Relaxed point defects in Nb2Ni3Si (P21/m)

Each is one defect in a periodic cell, named by the atoms that it adds and removes. Nearby atoms may have rearranged, and its site needn't be the most stable one. Unless it was free, the lattice is the bulk crystal's, which may come from another functional.

One Nb vacancy (Nb19Ni30Si10), relaxed in r2SCAN:
59
Lattice="-6.1575 7.1793 -0.1905 6.3136 0 7.3746 6.0015 3.5896 -6.9935" pbc="T T T"
Si 4.575 4.508 -6.185
Nb 2.682 6.288 -5.778
Nb -0.298 9.877 -4.86
Nb 5.769 6.248 -4.548
Ni 1.454 8.078 -4.419
Ni 7.557 4.501 -4.198
Ni 3.826 4.568 -3.966
Ni 3.871 7.961 -3.881
Ni 2.199 2.723 -3.053
Ni 2.2 6.263 -3.018
Ni 2.159 9.898 -3.033
Ni -1.628 6.254 -2.746
Ni 4.605 2.743 -2.581
Nb 0.155 4.493 -2.309
Nb 0.126 8.053 -2.303
Nb 6.274 8.105 -2.09
Ni 6.414 4.511 -1.973
Nb -2.873 8.077 -1.464
Nb 3.415 4.566 -1.288
Nb 3.258 8.094 -1.265
Nb 9.429 4.491 -1.067
Si 1.483 2.729 -0.851
Si 1.453 6.267 -0.81
Si 7.528 2.741 -0.684
Si 7.503 6.239 -0.686
Ni -0.827 2.705 -0.411
Ni -0.849 6.27 -0.433
Ni 5.278 2.719 -0.275
Ni 5.249 6.269 -0.33
Ni 5.295 9.896 -0.241
Ni 0.868 4.472 0.447
Ni 0.87 8.097 0.42
Ni 0.868 0.938 0.459
Ni 7 4.491 0.638
Ni 7.01 8.057 0.638
Si -1.421 8.091 0.783
Si -1.419 4.476 0.852
Si 4.723 4.489 1.034
Si 4.73 8.069 0.968
Nb -3.279 6.289 1.267
Nb 2.841 2.68 1.417
Nb 2.871 6.283 1.44
Nb 9.015 2.7 1.592
Nb -0.142 6.3 2.307
Nb 6.003 2.686 2.5
Nb 5.983 6.288 2.503
Ni 1.574 4.469 2.752
Ni 1.611 8.085 2.752
Ni 7.758 4.501 2.926
Ni 3.981 0.921 3.212
Ni 3.945 4.452 3.23
Ni 3.996 8.103 3.225
Ni 2.313 2.685 4.164
Ni 2.304 6.255 4.162
Ni -1.464 6.288 4.417
Ni 4.705 2.692 4.653
Nb 6.471 0.912 5.078
Nb 3.424 4.461 5.98
Si 1.582 6.289 6.398

One Ni vacancy (Nb20Ni29Si10), relaxed in r2SCAN:
59
Lattice="-6.1575 7.1793 -0.1905 6.3136 0 7.3746 6.0015 3.5896 -6.9935" pbc="T T T"
Si 4.574 4.491 -6.176
Nb 2.713 6.285 -5.747
Nb -0.288 9.899 -4.881
Ni 1.456 8.105 -4.424
Ni 3.825 4.484 -3.962
Ni 3.838 8.059 -3.964
Ni 2.136 9.994 -3.094
Ni 2.173 2.696 -3.024
Ni 2.175 6.283 -3.035
Ni -1.598 6.295 -2.744
Ni 4.55 2.686 -2.555
Ni 4.544 6.278 -2.55
Nb 0.151 4.481 -2.296
Nb 0.154 8.083 -2.31
Nb 6.362 4.484 -2.192
Nb 6.311 8.072 -2.112
Nb -2.88 8.078 -1.416
Nb 3.284 8.093 -1.26
Nb 3.306 4.475 -1.239
Nb 9.457 4.484 -1.059
Si 1.427 2.687 -0.789
Si 1.435 6.281 -0.815
Si 7.584 2.704 -0.631
Si 7.583 6.267 -0.63
Ni -0.857 2.694 -0.44
Ni -0.864 6.284 -0.432
Ni 5.295 2.698 -0.252
Ni 5.307 9.881 -0.258
Ni 5.293 6.268 -0.249
Ni 0.861 4.494 0.447
Ni 0.853 8.081 0.432
Ni 0.862 0.897 0.503
Ni 6.997 4.485 0.62
Ni 7.021 8.065 0.63
Si -1.436 4.489 0.819
Si -1.429 8.082 0.817
Si 4.705 4.474 1.022
Si 4.738 8.086 0.995
Nb -3.297 6.324 1.269
Nb 2.868 6.284 1.436
Nb 2.851 2.644 1.47
Nb 9.032 2.697 1.616
Nb -0.141 2.675 2.308
Nb -0.139 6.28 2.311
Nb 6.008 2.694 2.503
Nb 6.005 6.283 2.495
Ni 1.605 8.081 2.744
Ni 1.61 4.462 2.767
Ni 7.759 4.487 2.934
Ni 3.971 0.895 3.207
Ni 3.982 4.494 3.235
Ni 3.987 8.091 3.211
Ni 2.289 2.568 4.094
Ni 2.337 6.285 4.154
Ni -1.451 6.279 4.428
Ni 4.695 2.689 4.626
Nb 6.474 0.901 5.069
Nb 3.439 4.481 5.93
Si 1.585 6.288 6.387

One Si vacancy (Nb20Ni30Si9), relaxed in r2SCAN:
59
Lattice="-6.1575 7.1793 -0.1905 6.3136 0 7.3746 6.0015 3.5896 -6.9935" pbc="T T T"
Si 4.574 4.492 -6.188
Nb 2.718 6.28 -5.754
Nb -0.306 9.881 -4.882
Ni 1.463 8.089 -4.457
Ni 3.817 4.466 -3.964
Ni 3.832 8.07 -3.979
Ni 2.171 6.268 -3.05
Ni 2.193 2.651 -3.02
Ni 2.177 9.867 -3.026
Ni -1.585 6.29 -2.73
Ni 4.552 6.28 -2.564
Ni 4.566 2.682 -2.536
Nb 0.144 4.491 -2.298
Nb 0.175 8.074 -2.3
Nb 6.296 4.466 -2.095
Nb 6.307 8.094 -2.127
Nb -2.808 8.075 -1.333
Nb 3.276 4.483 -1.246
Nb 3.29 8.071 -1.247
Nb 9.436 4.489 -1.06
Si 1.434 2.686 -0.805
Si 1.414 6.286 -0.806
Si 7.573 2.679 -0.61
Si 7.586 6.288 -0.625
Ni -0.859 2.71 -0.45
Ni -0.894 6.425 -0.387
Ni 5.302 6.268 -0.252
Ni 5.297 9.872 -0.262
Ni 5.26 2.547 -0.19
Ni 0.856 4.483 0.441
Ni 0.862 0.903 0.452
Ni 0.834 8.073 0.458
Ni 7.017 4.486 0.631
Ni 7.012 8.084 0.626
Si -1.432 4.529 0.782
Si 4.734 4.446 0.972
Si 4.729 8.074 1.008
Nb -3.273 6.318 1.247
Nb 2.877 6.272 1.411
Nb 2.873 2.686 1.452
Nb 9.023 2.696 1.608
Nb -0.197 6.361 2.233
Nb -0.155 2.708 2.301
Nb 5.951 2.609 2.432
Nb 6.012 6.265 2.489
Ni 1.593 4.534 2.739
Ni 1.592 8.074 2.727
Ni 1.622 0.904 2.752
Ni 7.738 4.436 2.944
Ni 3.962 0.906 3.205
Ni 3.982 4.514 3.206
Ni 3.971 8.077 3.228
Ni 2.32 2.725 4.149
Ni 2.353 6.32 4.163
Ni -1.446 6.294 4.404
Ni 4.706 2.689 4.597
Nb 6.478 0.902 5.066
Nb 3.441 4.496 5.933
Si 1.588 6.294 6.378
